Relaxed structures from a DFT study of Ga on Ge's site at the perfect screw dislocation in Ge (Fd-3m)

They can include metastable forms and reference structures, such as a clean host or a free molecule. Learned potentials proposed many of the starting structures, and made any amorphous part.

The defect in the dipole's cell (GaGe575), relaxed in r2SCAN:
576
Lattice="21.2816 -19.7002 2.0054 20.7081 19.7002 -2.014 0 0 16.0607" pbc="T T T"
Ge 30.175 10.25 -1
Ge 27.839 9.477 -0.774
Ge 13.866 6.903 -0.661
Ge 13.871 9.362 -0.727
Ge 25.526 6.194 -0.563
Ge 16.188 10.205 -0.587
Ge 23.176 10.286 -0.57
Ge 16.186 12.667 -0.552
Ge 25.487 13.59 -0.608
Ge 18.554 6.139 -0.491
Ge 20.868 6.982 -0.48
Ge 20.857 9.444 -0.526
Ge 23.166 12.749 -0.518
Ge 18.5 13.509 -0.476
Ge 18.586 3.68 -0.342
Ge 18.475 15.969 -0.338
Ge 20.78 16.824 -0.316
Ge 20.716 19.281 -0.056
Ge 16.447 0.379 -0.032
Ge 40.808 0.406 0.001
Ge 14.189 -0.475 0.05
Ge 5.836 0.473 0.084
Ge 30.084 0.553 0.277
Ge 25.755 -3.661 0.412
Ge 14.114 -2.94 0.377
Ge 5.713 2.921 0.373
Ge 36.051 3.606 0.406
Ga 33.762 2.752 0.546
Ge 28.073 -2.814 0.556
Ge 8.046 3.671 0.629
Ge 11.835 -3.877 0.67
Ge 8.044 6.151 0.732
Ge 11.826 -6.298 0.751
Ge 30.462 -6.971 0.87
Ge 31.359 6.963 0.886
Ge 10.359 9.419 1.009
Ge 31.358 9.424 0.956
Ge 9.471 -6.989 1.085
Ge 10.359 6.952 1.09
Ge 32.777 -6.168 1.227
Ge 29.003 6.272 1.216
Ge 12.696 10.192 1.235
Ge 32.778 -3.69 1.325
Ge 28.994 3.851 1.298
Ge 26.679 10.288 1.285
Ge 26.674 12.757 1.346
Ge 7.063 -2.774 1.439
Ge 12.751 2.798 1.404
Ge 15.05 6.107 1.396
Ge 17.361 9.402 1.438
Ge 24.351 9.472 1.42
Ge 15.013 13.482 1.444
Ge 15.07 3.644 1.55
Ge 22.043 6.169 1.535
Ge 17.37 6.941 1.49
Ge 24.36 7.011 1.456
Ge 19.678 10.244 1.48
Ge 19.668 12.704 1.526
Ge 21.981 13.547 1.515
Ge 4.748 -3.641 1.561
Ge 35.11 -2.934 1.587
Ge 26.713 2.922 1.59
Ge 10.753 -0.568 1.676
Ge 19.762 2.858 1.701
Ge 22.069 3.707 1.677
Ge 21.949 16.005 1.661
Ge 34.972 -0.482 1.846
Ge 26.641 0.457 1.914
Ge 17.542 -0.453 2.037
Ge 24.382 -0.396 1.995
Ge 2.289 0.44 1.986
Ge 12.97 0.369 1.965
Ge 19.843 0.403 1.984
Ge 37.292 0.381 1.981
Ge 6.972 -0.34 2.114
Ge 20.04 -16.837 2.277
Ge 22.344 -15.984 2.297
Ge 22.24 -3.696 2.306
Ge 17.595 -2.911 2.281
Ge 24.545 -2.842 2.35
Ge 37.267 2.836 2.348
Ge 22.32 -13.524 2.437
Ge 19.957 -6.998 2.444
Ge 15.287 -3.756 2.386
Ge 4.543 3.742 2.387
Ge 17.652 -12.762 2.48
Ge 24.634 -12.684 2.512
Ge 17.651 -10.302 2.534
Ge 24.634 -10.222 2.547
Ge 19.967 -9.458 2.489
Ge 15.3 -6.215 2.528
Ge 22.271 -6.154 2.453
Ge 15.346 -13.628 2.575
Ge 26.957 -6.92 2.621
Ge 10.624 -2.894 2.616
Ge 32.541 3.625 2.633
Ge 12.985 -9.503 2.74
Ge 26.951 -9.378 2.687
Ge 12.988 -7.051 2.745
Ge 29.314 -3.65 2.692
Ge 29.295 -6.124 2.814
Ge 9.199 3.007 2.763
Ge 32.538 6.088 2.82
Ge 30.103 0.606 2.925
Ge 9.101 0.598 3.047
Ge 30.177 10.263 3.02
Ge 33.981 -7.054 3.232
Ge 8.299 -6.131 3.164
Ge 30.207 3.015 3.23
Ge 11.548 6.114 3.169
Ge 8.313 -3.656 3.283
Ge 11.551 3.642 3.315
Ge 27.849 7.016 3.286
Ge 13.863 9.398 3.296
Ge 27.846 9.477 3.273
Ge 31.625 -2.887 3.354
Ge 13.871 6.931 3.362
Ge 16.189 10.212 3.43
Ge 23.172 10.277 3.443
Ge 25.484 13.577 3.394
Ge 18.546 6.13 3.521
Ge 25.526 6.2 3.461
Ge 20.863 6.975 3.531
Ge 20.854 9.436 3.485
Ge 16.181 12.672 3.464
Ge 23.164 12.738 3.494
Ge 18.494 13.517 3.541
Ge 36.282 -3.76 3.587
Ge 3.544 -2.836 3.629
Ge 16.263 2.818 3.617
Ge 25.544 3.741 3.592
Ge 38.587 -2.91 3.692
Ge 23.239 2.895 3.708
Ge 18.575 3.669 3.668
Ge 18.469 15.979 3.682
Ge 20.775 16.828 3.705
Ge 38.53 -0.449 3.931
Ge 27.98 -0.338 3.866
Ge 3.377 -0.391 3.984
Ge 21.008 -0.42 4.023
Ge 16.309 0.37 3.99
Ge 23.292 0.439 3.991
Ge 33.971 0.385 3.997
Ge 40.832 0.403 3.988
Ge 20.692 19.282 3.987
Ge 13.989 -0.49 4.1
Ge 5.636 0.46 4.066
Ge 23.521 -16.806 4.277
Ge 18.869 -16.029 4.326
Ge 18.766 -3.73 4.306
Ge 21.072 -2.876 4.282
Ge 31.759 -0.561 4.293
Ge 18.79 -6.19 4.445
Ge 25.748 -3.639 4.424
Ge 14.112 -2.94 4.391
Ge 5.711 2.923 4.391
Ge 36.059 3.637 4.421
Ge 18.834 -13.567 4.465
Ge 25.807 -13.501 4.522
Ge 21.148 -12.72 4.455
Ge 21.143 -10.258 4.498
Ge 23.461 -9.415 4.539
Ge 16.476 -7.031 4.523
Ge 23.455 -6.952 4.486
Ge 28.064 -2.775 4.54
Ge 14.158 -12.8 4.623
Ge 16.476 -9.493 4.556
Ge 25.775 -6.107 4.583
Ge 11.778 -3.69 4.646
Ge 33.727 2.815 4.569
Ge 28.128 -12.685 4.696
Ge 14.163 -10.343 4.697
Ge 28.129 -10.228 4.71
Ge 7.99 3.86 4.685
Ge 11.781 -6.17 4.752
Ge 8 6.28 4.763
Ge 30.467 -6.984 4.891
Ge 31.359 6.953 4.883
Ge 30.458 -9.445 4.965
Ge 10.364 9.429 5.025
Ge 31.354 9.417 4.967
Ge 9.465 -6.97 5.112
Ge 10.355 6.968 5.099
Ge 32.822 -6.294 5.225
Ge 29.044 6.149 5.247
Ge 32.832 -3.873 5.301
Ge 29.042 3.668 5.35
Ge 12.693 10.211 5.279
Ge 26.66 10.313 5.299
Ge 7.074 -2.816 5.419
Ge 15.049 6.09 5.408
Ge 24.344 9.472 5.437
Ge 26.657 12.77 5.366
Ge 12.762 2.759 5.451
Ge 22.034 6.172 5.549
Ge 17.369 6.934 5.505
Ge 24.35 7.011 5.472
Ge 17.363 9.397 5.451
Ge 19.681 10.242 5.493
Ge 19.672 12.704 5.536
Ge 15.014 13.487 5.466
Ge 21.989 13.55 5.526
Ge 4.755 -3.662 5.562
Ge 35.111 -2.935 5.594
Ge 26.711 2.922 5.608
Ge 15.078 3.621 5.569
Ge 9.07 0.55 5.689
Ge 19.754 2.86 5.712
Ge 22.06 3.713 5.689
Ge 21.96 16.012 5.672
Ge 35.181 -0.469 5.916
Ge 26.838 0.473 5.894
Ge 17.537 -0.456 6.002
Ge 6.854 -0.388 5.979
Ge 24.519 -0.387 6.004
Ge 19.82 0.403 5.971
Ge 37.441 0.377 6.004
Ge 12.852 0.324 6.129
Ge 2.285 0.437 6.054
Ge 20.054 -16.842 6.29
Ge 22.356 -15.993 6.311
Ge 22.25 -3.686 6.325
Ge 17.587 -2.912 6.287
Ge 22.327 -13.532 6.45
Ge 15.282 -3.761 6.404
Ge 24.563 -2.835 6.376
Ge 37.272 2.822 6.359
Ge 4.542 3.742 6.401
Ge 17.654 -12.759 6.497
Ge 24.641 -12.689 6.527
Ge 17.65 -10.297 6.55
Ge 19.968 -9.454 6.506
Ge 19.962 -6.993 6.463
Ge 15.3 -6.22 6.534
Ge 22.278 -6.148 6.471
Ge 15.336 -13.601 6.598
Ge 24.634 -10.23 6.561
Ge 26.952 -6.949 6.629
Ge 9.2 2.874 6.63
Ge 12.978 -9.502 6.722
Ge 26.959 -9.415 6.695
Ge 12.978 -7.04 6.708
Ge 29.273 -3.659 6.676
Ge 32.513 3.633 6.713
Ge 29.275 -6.13 6.822
Ge 10.626 -3.022 6.779
Ge 32.521 6.11 6.833
Ge 31.721 -0.611 6.937
Ge 30.173 10.253 7.03
Ge 10.723 -0.612 7.063
Ge 8.278 -6.127 7.189
Ge 31.625 -3.021 7.225
Ge 11.527 6.108 7.176
Ge 33.975 -7.031 7.298
Ge 8.274 -3.657 7.332
Ge 11.51 3.634 7.297
Ge 27.838 7.028 7.252
Ge 13.871 9.361 7.302
Ge 27.838 9.48 7.257
Ge 30.2 2.878 7.381
Ge 13.866 6.902 7.369
Ge 16.188 10.204 7.442
Ge 25.487 13.591 7.422
Ge 18.553 6.139 7.539
Ge 25.524 6.195 7.469
Ge 20.868 6.983 7.55
Ge 20.857 9.444 7.504
Ge 23.175 10.286 7.46
Ge 16.187 12.666 7.476
Ge 23.166 12.749 7.513
Ge 36.276 -3.754 7.601
Ge 3.566 -2.84 7.634
Ge 16.28 2.826 7.643
Ge 25.537 3.737 7.612
Ge 18.5 13.509 7.553
Ge 38.581 -2.908 7.717
Ge 23.229 2.894 7.715
Ge 18.585 3.68 7.688
Ge 18.475 15.969 7.693
Ge 20.781 16.824 7.714
Ge 33.851 0.324 7.873
Ge 38.527 -0.454 8.005
Ge 3.518 -0.391 8.006
Ge 20.984 -0.42 8.011
Ge 27.857 -0.386 8.03
Ge 16.447 0.379 7.999
Ge 23.286 0.436 7.958
Ge 40.809 0.405 8.031
Ge 20.716 19.28 7.975
Ge 14.189 -0.475 8.08
Ge 5.836 0.473 8.114
Ge 23.518 -16.804 8.306
Ge 18.869 -16.023 8.328
Ge 18.757 -3.725 8.317
Ge 21.064 -2.875 8.293
Ge 30.074 0.552 8.32
Ge 25.755 -3.661 8.443
Ge 14.114 -2.939 8.407
Ge 5.715 2.922 8.404
Ge 36.072 3.619 8.433
Ge 18.838 -13.564 8.477
Ge 25.809 -13.5 8.547
Ge 21.152 -12.721 8.465
Ge 21.144 -10.261 8.511
Ge 16.466 -7.031 8.539
Ge 23.454 -6.959 8.502
Ge 18.781 -6.187 8.459
Ge 14.147 -12.781 8.647
Ge 16.472 -9.493 8.573
Ge 23.46 -9.419 8.553
Ge 25.774 -6.124 8.595
Ge 28.073 -2.815 8.588
Ge 33.756 2.758 8.56
Ge 14.145 -10.312 8.711
Ge 11.835 -3.877 8.7
Ge 8.047 3.671 8.66
Ge 28.122 -12.664 8.763
Ge 28.126 -10.21 8.756
Ge 11.826 -6.298 8.78
Ge 8.045 6.15 8.763
Ge 30.463 -6.97 8.901
Ge 31.354 6.967 8.913
Ge 30.463 -9.437 8.981
Ge 10.359 9.419 9.039
Ge 31.358 9.43 8.986
Ge 9.471 -6.987 9.117
Ge 10.359 6.952 9.12
Ge 28.999 6.277 9.248
Ge 32.777 -6.167 9.256
Ge 28.993 3.856 9.33
Ge 12.696 10.192 9.264
Ge 26.677 10.29 9.316
Ge 32.776 -3.688 9.36
Ge 12.751 2.798 9.434
Ge 15.049 6.107 9.426
Ge 26.674 12.759 9.377
Ge 7.063 -2.773 9.468
Ge 17.369 6.942 9.52
Ge 24.358 7.012 9.486
Ge 17.361 9.403 9.468
Ge 24.35 9.473 9.451
Ge 19.678 10.244 9.51
Ge 15.013 13.48 9.47
Ge 21.981 13.547 9.545
Ge 4.748 -3.64 9.591
Ge 35.108 -2.935 9.615
Ge 26.712 2.922 9.621
Ge 15.07 3.644 9.58
Ge 22.042 6.169 9.565
Ge 19.667 12.704 9.556
Ge 10.753 -0.568 9.706
Ge 19.76 2.858 9.731
Ge 22.066 3.708 9.707
Ge 21.948 16.006 9.692
Ge 34.979 -0.486 9.91
Ge 26.639 0.457 9.946
Ge 24.38 -0.396 10.026
Ge 2.29 0.44 10.016
Ge 12.97 0.37 9.995
Ge 19.843 0.403 10.014
Ge 37.299 0.374 10.016
Ge 17.541 -0.453 10.068
Ge 6.972 -0.339 10.144
Ge 20.037 -16.839 10.307
Ge 22.343 -15.984 10.327
Ge 22.239 -3.697 10.336
Ge 17.595 -2.911 10.312
Ge 15.287 -3.756 10.416
Ge 24.544 -2.843 10.38
Ge 37.252 2.823 10.396
Ge 4.543 3.742 10.416
Ge 22.319 -13.525 10.467
Ge 17.653 -12.769 10.51
Ge 24.634 -12.684 10.542
Ge 19.964 -9.462 10.518
Ge 19.956 -7.001 10.474
Ge 22.27 -6.156 10.483
Ge 15.332 -13.611 10.605
Ge 17.647 -10.306 10.564
Ge 24.634 -10.223 10.577
Ge 15.301 -6.215 10.558
Ge 10.624 -2.893 10.646
Ge 26.95 -9.379 10.717
Ge 26.957 -6.921 10.652
Ge 29.313 -3.652 10.724
Ge 32.557 3.632 10.697
Ge 12.986 -9.501 10.77
Ge 12.988 -7.049 10.775
Ge 29.294 -6.126 10.845
Ge 9.2 3.008 10.794
Ge 32.544 6.105 10.841
Ge 30.106 0.593 10.966
Ge 30.174 10.27 11.048
Ge 9.101 0.598 11.078
Ge 8.298 -6.127 11.194
Ge 11.548 6.114 11.199
Ge 33.981 -7.055 11.262
Ge 8.313 -3.653 11.313
Ge 30.202 3.004 11.252
Ge 11.551 3.643 11.345
Ge 27.848 7.018 11.32
Ge 13.863 9.398 11.326
Ge 27.845 9.479 11.303
Ge 31.624 -2.89 11.389
Ge 13.871 6.932 11.392
Ge 25.483 13.579 11.424
Ge 25.524 6.201 11.491
Ge 20.853 9.437 11.516
Ge 16.188 10.214 11.46
Ge 23.172 10.278 11.474
Ge 16.18 12.674 11.493
Ge 23.164 12.739 11.524
Ge 36.282 -3.762 11.617
Ge 16.262 2.818 11.647
Ge 25.541 3.743 11.622
Ge 18.546 6.131 11.552
Ge 20.862 6.976 11.561
Ge 18.494 13.517 11.571
Ge 38.587 -2.91 11.722
Ge 3.543 -2.836 11.659
Ge 23.236 2.895 11.737
Ge 18.574 3.67 11.699
Ge 18.468 15.978 11.713
Ge 20.773 16.828 11.734
Ge 27.975 -0.342 11.899
Ge 38.531 -0.451 11.972
Ge 3.377 -0.391 12.014
Ge 16.309 0.371 12.021
Ge 23.291 0.439 12.023
Ge 33.969 0.374 12.049
Ge 40.832 0.402 12.018
Ge 20.692 19.283 12.018
Ge 13.989 -0.489 12.13
Ge 21.008 -0.42 12.053
Ge 5.635 0.46 12.096
Ge 23.522 -16.806 12.306
Ge 18.766 -3.731 12.336
Ge 21.072 -2.876 12.312
Ge 31.755 -0.573 12.344
Ge 18.858 -16.031 12.351
Ge 14.112 -2.939 12.421
Ge 5.711 2.923 12.421
Ge 18.83 -13.569 12.498
Ge 21.146 -12.722 12.485
Ge 21.141 -10.26 12.529
Ge 23.454 -6.954 12.516
Ge 18.79 -6.19 12.475
Ge 25.746 -3.641 12.454
Ge 36.061 3.634 12.471
Ge 25.807 -13.501 12.552
Ge 16.479 -9.492 12.588
Ge 23.459 -9.417 12.569
Ge 16.476 -7.031 12.553
Ge 25.773 -6.109 12.613
Ge 28.062 -2.779 12.572
Ge 33.735 2.801 12.625
Ge 14.166 -12.793 12.664
Ge 28.127 -12.686 12.726
Ge 14.163 -10.336 12.729
Ge 28.128 -10.229 12.74
Ge 11.778 -3.689 12.676
Ge 7.99 3.86 12.715
Ge 11.781 -6.169 12.782
Ge 8 6.28 12.794
Ge 30.466 -6.987 12.922
Ge 31.358 6.958 12.916
Ge 30.457 -9.447 12.995
Ge 31.354 9.422 12.991
Ge 9.464 -6.965 13.141
Ge 10.354 6.968 13.129
Ge 10.363 9.429 13.056
Ge 32.821 -6.3 13.255
Ge 32.832 -3.881 13.334
Ge 29.045 6.147 13.275
Ge 12.692 10.211 13.31
Ge 26.66 10.314 13.33
Ge 7.073 -2.815 13.45
Ge 29.048 3.666 13.385
Ge 15.049 6.091 13.439
Ge 26.657 12.771 13.396
Ge 12.762 2.76 13.482
Ge 17.369 6.935 13.536
Ge 24.35 7.011 13.503
Ge 17.362 9.399 13.482
Ge 24.344 9.472 13.467
Ge 19.681 10.242 13.524
Ge 15.014 13.485 13.498
Ge 4.754 -3.661 13.593
Ge 35.113 -2.945 13.623
Ge 26.712 2.922 13.633
Ge 15.078 3.622 13.6
Ge 22.034 6.173 13.579
Ge 19.672 12.705 13.567
Ge 21.989 13.551 13.557
Ge 9.069 0.55 13.72
Ge 19.753 2.86 13.742
Ge 22.06 3.713 13.719
Ge 21.959 16.012 13.702
Ge 26.839 0.473 13.928
Ge 17.537 -0.456 14.033
Ge 35.182 -0.488 13.963
Ge 6.853 -0.387 14.009
Ge 24.519 -0.388 14.035
Ge 19.82 0.403 14.002
Ge 37.435 0.381 14.038
Ge 2.284 0.437 14.085
Ge 12.852 0.324 14.16
Ge 20.049 -16.843 14.316
Ge 22.353 -15.994 14.336
Ge 17.587 -2.912 14.317
Ge 15.282 -3.76 14.434
Ge 22.25 -3.687 14.355
Ge 24.563 -2.835 14.407
Ge 37.28 2.828 14.413
Ge 4.54 3.741 14.43
Ge 22.326 -13.534 14.48
Ge 17.653 -12.76 14.532
Ge 19.968 -9.455 14.537
Ge 19.961 -6.994 14.493
Ge 22.277 -6.148 14.501
Ge 15.335 -13.603 14.639
Ge 24.64 -12.691 14.557
Ge 17.65 -10.298 14.582
Ge 24.632 -10.233 14.591
Ge 15.3 -6.22 14.565
Ge 26.956 -9.419 14.725
Ge 12.979 -7.039 14.739
Ge 26.949 -6.954 14.66
Ge 29.267 -3.67 14.707
Ge 9.199 2.875 14.661
Ge 12.98 -9.5 14.756
Ge 10.626 -3.022 14.809
Ge 32.53 3.636 14.769
Ge 29.27 -6.138 14.853
Ge 32.514 6.103 14.858
Ge 31.741 -0.632 14.982
Ge 10.723 -0.612 15.093
Ge 8.278 -6.126 15.22
Ge 11.527 6.108 15.207
Ge 33.975 -7.032 15.33
Ge 31.615 -3.034 15.252
Ge 11.51 3.635 15.328
Ge 27.84 7.026 15.283
Ge 8.274 -3.657 15.362
Ge 30.213 2.886 15.409
Ge 36.276 -3.757 15.633
Ge 25.54 3.736 15.64
Ge 38.58 -2.907 15.748
Ge 3.565 -2.84 15.665
Ge 16.281 2.826 15.673
Ge 23.231 2.894 15.744
Ge 33.853 0.36 15.873
Ge 38.526 -0.452 16.036
Ge 3.517 -0.391 16.036
Ge 20.984 -0.42 16.041
Ge 23.286 0.436 15.988
Ge 27.865 -0.383 16.061
Ge 23.515 -16.804 16.333
Ge 18.758 -3.725 16.348
Ge 21.064 -2.875 16.323
Ge 18.872 -16.025 16.355
Ge 18.84 -13.565 16.511
Ge 21.152 -12.72 16.495
Ge 21.144 -10.261 16.542
Ge 23.454 -6.959 16.533
Ge 18.782 -6.187 16.489
Ge 25.808 -13.5 16.577
Ge 16.472 -9.492 16.605
Ge 23.46 -9.419 16.583
Ge 16.466 -7.031 16.57
Ge 25.773 -6.124 16.625
Ge 14.144 -12.786 16.689
Ge 14.147 -10.316 16.743
Ge 28.121 -12.664 16.793
Ge 28.125 -10.211 16.786
Ge 30.462 -9.438 17.012
